Relaxed surfaces of BiCs3S3 (P213)

Miller indices refer to the conventional cell with roughly a = 10.2 Å. A slab's termination, or an adsorbate's site, needn't be the most stable one. Unless it was free, the lattice is the bulk crystal's, which may come from another functional.

A (110) slab (8 Bi, 24 Cs and 24 S atoms), relaxed in r2SCAN with the first 24 atoms held:
56
Lattice="10.3824 0 0 0 14.683 0 0 0 30.4555" pbc="T T F"
Cs 0.705 3.671 12.396
Cs 5.798 11.012 12.535
S 2.638 9.571 12.619
Cs 4.585 2.813 13.392
Cs 7.077 6.338 13.392
Cs 9.678 10.016 13.392
Bi 2.302 14.268 13.392
Bi 2.889 7.341 13.807
S 4.719 13.925 14.09
S 0.472 6.644 14.15
Cs 8.497 0 14.396
S 1.566 1.471 14.924
S 6.758 9.541 15.531
Cs 3.305 11.012 16.059
S 5.663 4.368 16.305
S 9.91 11.77 16.365
Bi 8.08 3.671 16.648
Cs 4.486 0.997 17.063
Cs 1.886 4.675 17.063
Cs 9.776 8.199 17.063
Bi 7.494 11.427 17.063
S 7.829 1.441 17.837
Cs 0.607 0 17.921
Cs 5.896 7.341 18.06
S 6.553 2.607 8.421
Cs 3.232 3.469 9.077
S 10.111 4.231 9.143
S 5.442 11.476 9.144
Cs 9.554 0.905 9.256
Bi 7.891 10.887 9.288
Cs 4.757 8.14 9.557
Bi 7.678 4.24 9.917
Cs 2.053 12.042 10.163
Cs 0.505 7.274 10.519
Cs 5.918 0.001 10.615
S 7.811 8.755 10.688
S 8.836 12.531 10.992
S 2.484 0.729 11.126
S 3.606 5.853 11.862
S 7.803 2.834 12.079
S 2.611 8.178 18.377
S 8.797 5.159 18.593
S 7.675 10.284 19.33
S 3.645 13.164 19.464
S 2.619 2.257 19.767
Cs 0.727 11.011 19.841
Cs 5.696 3.738 19.937
Cs 7.245 13.653 20.292
Bi 2.487 6.773 20.539
Cs 9.948 2.872 20.898
Bi 2.699 0.125 21.168
Cs 4.363 10.107 21.2
S 4.92 6.781 21.312
S 0.251 14.219 21.311
Cs 8.424 7.544 21.378
S 1.361 8.405 22.034

A (111) slab (16 Bi, 48 Cs and 48 S atoms), relaxed in r2SCAN with the first 42 atoms held:
112
Lattice="14.683 0 0 0 25.4316 0 0 0 28.3686" pbc="T T F"
Bi 7.341 4.239 12.105
Bi 0 16.954 12.105
S 1.471 5.963 12.253
S 11.77 8.46 12.253
S 1.441 11.008 12.253
S 8.813 18.679 12.253
S 4.429 21.176 12.253
S 8.783 23.724 12.253
Cs 11.012 1.129 12.745
Cs 2.813 2.615 12.745
Cs 8.199 8.972 12.745
Cs 3.671 13.845 12.745
Cs 10.154 15.33 12.745
Cs 0.858 21.688 12.745
S 13.925 2.908 13.393
S 5.202 10.606 13.393
S 10.239 11.918 13.393
S 6.584 15.623 13.393
S 12.544 23.321 13.393
S 2.897 24.634 13.393
Cs 0 8.477 14.146
Cs 7.341 21.193 14.146
Cs 6.338 0.58 14.184
Cs 11.012 5.199 14.184
Cs 4.675 6.937 14.184
Cs 13.679 13.295 14.184
Cs 3.671 17.915 14.184
Cs 12.016 19.653 14.184
S 9.541 2.075 15.746
S 4.368 3.415 15.746
Cs 0.997 4.814 15.686
S 8.115 7.225 15.746
Cs 11.012 9.446 15.686
Cs 2.674 11.172 15.686
S 2.199 14.791 15.746
S 11.71 16.131 15.746
Cs 8.338 17.53 15.686
S 0.774 19.941 15.746
Cs 3.671 22.162 15.686
Cs 10.016 23.888 15.686
Cs 0 0 15.824
Cs 7.341 12.716 15.824
Cs 3.46 0.985 8.785
Cs 6.582 9.254 8.828
Cs 10.808 13.735 8.849
Cs 8.59 0.736 9.707
S 9.627 10.506 9.689
S 4.282 11.562 9.661
Cs 1.321 13.609 9.672
Cs 2.391 19.733 9.68
S 2.523 23.321 9.664
S 11.571 24.539 9.723
S 1.001 3.047 9.754
Cs 3.761 5.208 9.799
Cs 10.033 6.791 9.754
S 8.345 15.739 9.756
Cs 11.135 18.016 9.758
Cs 0.034 8.477 10.333
Cs 7.36 21.218 10.339
S 13.176 15.229 10.84
S 5.828 2.578 10.882
S 6.723 6.453 10.903
S 9.589 3.793 11.116
S 2.261 16.575 11.055
S 13.97 19.13 11.08
Cs 14.589 25.313 11.11
Cs 7.214 12.801 11.291
Bi 14.311 4.395 11.384
Bi 6.978 17.131 11.387
Bi 11.034 22.804 11.418
Bi 3.641 9.986 11.517
Bi 11.437 10.842 11.467
Bi 4.212 23.58 11.511
S 2.22 7.831 16.811
S 5.733 19.632 16.839
S 9.555 20.584 16.825
S 13.093 6.837 17.041
S 14.085 10.629 16.996
S 6.775 23.43 17.007
Bi 11.569 2.43 17.211
Bi 10.999 14.229 17.247
Bi 3.586 1.592 17.334
Bi 4.206 15.165 17.319
Cs 7.376 4.214 17.445
Bi 6.883 8.765 17.428
Cs 0.03 16.915 17.462
Bi 14.282 21.429 17.475
S 11.948 0.099 18.048
Bi 0.12 8.441 18.046
S 4.596 12.742 17.977
Bi 7.398 21.13 17.997
S 8.8 15.066 18.102
S 8.806 10.273 18.228
S 1.549 22.976 18.243
S 1.387 2.495 18.281
Cs 8.554 0.589 18.954
Cs 3.796 5.259 18.959
Cs 9.959 6.955 18.965
Cs 1.218 13.272 18.982
Cs 11.054 17.903 18.965
Cs 2.802 19.481 18.964
S 10.525 3.51 19.237
S 12.523 14.571 19.223
S 5.157 1.915 19.252
S 6.613 7.185 19.316
S 3.049 16.07 19.316
S 14.04 19.87 19.369
Cs 13.724 4.544 19.605
Cs 11.778 11.324 19.581
Cs 4.531 23.946 19.553
Cs 7.137 12.85 20.084
Cs 14.554 25.193 20.095

A (201) slab (12 Bi, 36 Cs and 36 S atoms), relaxed in r2SCAN with the first 46 atoms held:
84
Lattice="10.3824 0 0 0 23.2158 0 0 0 32.285" pbc="T T F"
S 8.816 0.757 12.411
S 0.472 10.025 12.439
S 6.758 13.21 12.833
Cs 4.585 6.151 12.931
Cs 3.305 14.773 12.869
S 9.91 15.589 12.919
S 7.829 20.185 12.938
Cs 0.607 18.844 13.474
Bi 7.494 15.484 13.69
Bi 2.302 3.089 13.952
Cs 5.798 22.945 14.168
S 4.719 2.984 14.722
Cs 9.776 12.422 14.71
S 2.638 21.604 14.704
Cs 8.497 3.8 14.773
S 1.566 5.362 14.809
S 5.663 8.548 15.203
S 3.625 17.815 15.231
Cs 9.678 22.27 15.297
Bi 8.08 7.994 15.749
Cs 1.886 9.078 15.825
Cs 5.896 11.923 15.927
S 2.553 12.798 16.105
S 7.744 15.061 16.18
Cs 0.705 15.936 16.358
Cs 7.077 18.781 16.46
Bi 2.889 19.865 16.536
Cs 4.486 5.589 16.988
S 8.816 10.044 17.054
S 0.472 19.311 17.082
Cs 3.305 0.843 17.512
S 6.758 22.496 17.476
S 9.91 1.659 17.563
S 7.829 6.255 17.581
Cs 4.585 15.437 17.575
Cs 0.607 4.914 18.117
Bi 7.494 1.554 18.333
Bi 2.302 12.375 18.595
Cs 5.798 9.015 18.811
S 2.638 7.674 19.347
S 4.719 12.27 19.366
Cs 8.497 13.086 19.416
Cs 9.776 21.708 19.354
S 1.566 14.649 19.452
S 5.663 17.834 19.846
S 3.625 3.886 19.874
S 6.64 4.551 8.347
S 10.153 6.411 8.554
Cs 3.357 5.711 8.674
Cs 1.117 9.668 8.711
Bi 7.723 6.572 9.3
Cs 9.62 3.24 9.727
S 2.507 12.477 10.303
S 3.716 8.684 10.636
Cs 9.544 13.109 10.691
S 5.452 22.417 10.793
Bi 7.913 21.952 11.111
Cs 5.937 2.691 11.188
S 2.505 3.493 11.446
Cs 2.038 0.023 11.576
S 7.839 5.831 11.775
Cs 0.742 6.708 11.827
Cs 6.972 9.512 12.011
Bi 2.891 10.689 11.999
Cs 4.702 19.424 12.296
Cs 9.893 8.435 19.989
Bi 8.083 17.17 20.286
Cs 1.781 18.347 20.274
Cs 5.934 21.151 20.458
S 2.647 22.028 20.51
Cs 7.23 4.62 20.709
S 7.697 1.15 20.839
Cs 0.746 1.952 21.097
Bi 2.722 5.907 21.174
S 0.261 5.442 21.492
Cs 4.353 14.75 21.594
S 8.907 19.175 21.649
S 7.698 15.382 21.982
Cs 4.429 1.404 22.558
Bi 2.532 21.287 22.985
Cs 6.308 18.191 23.574
Cs 8.548 22.148 23.611
S 4.962 21.448 23.731
S 1.449 0.092 23.938
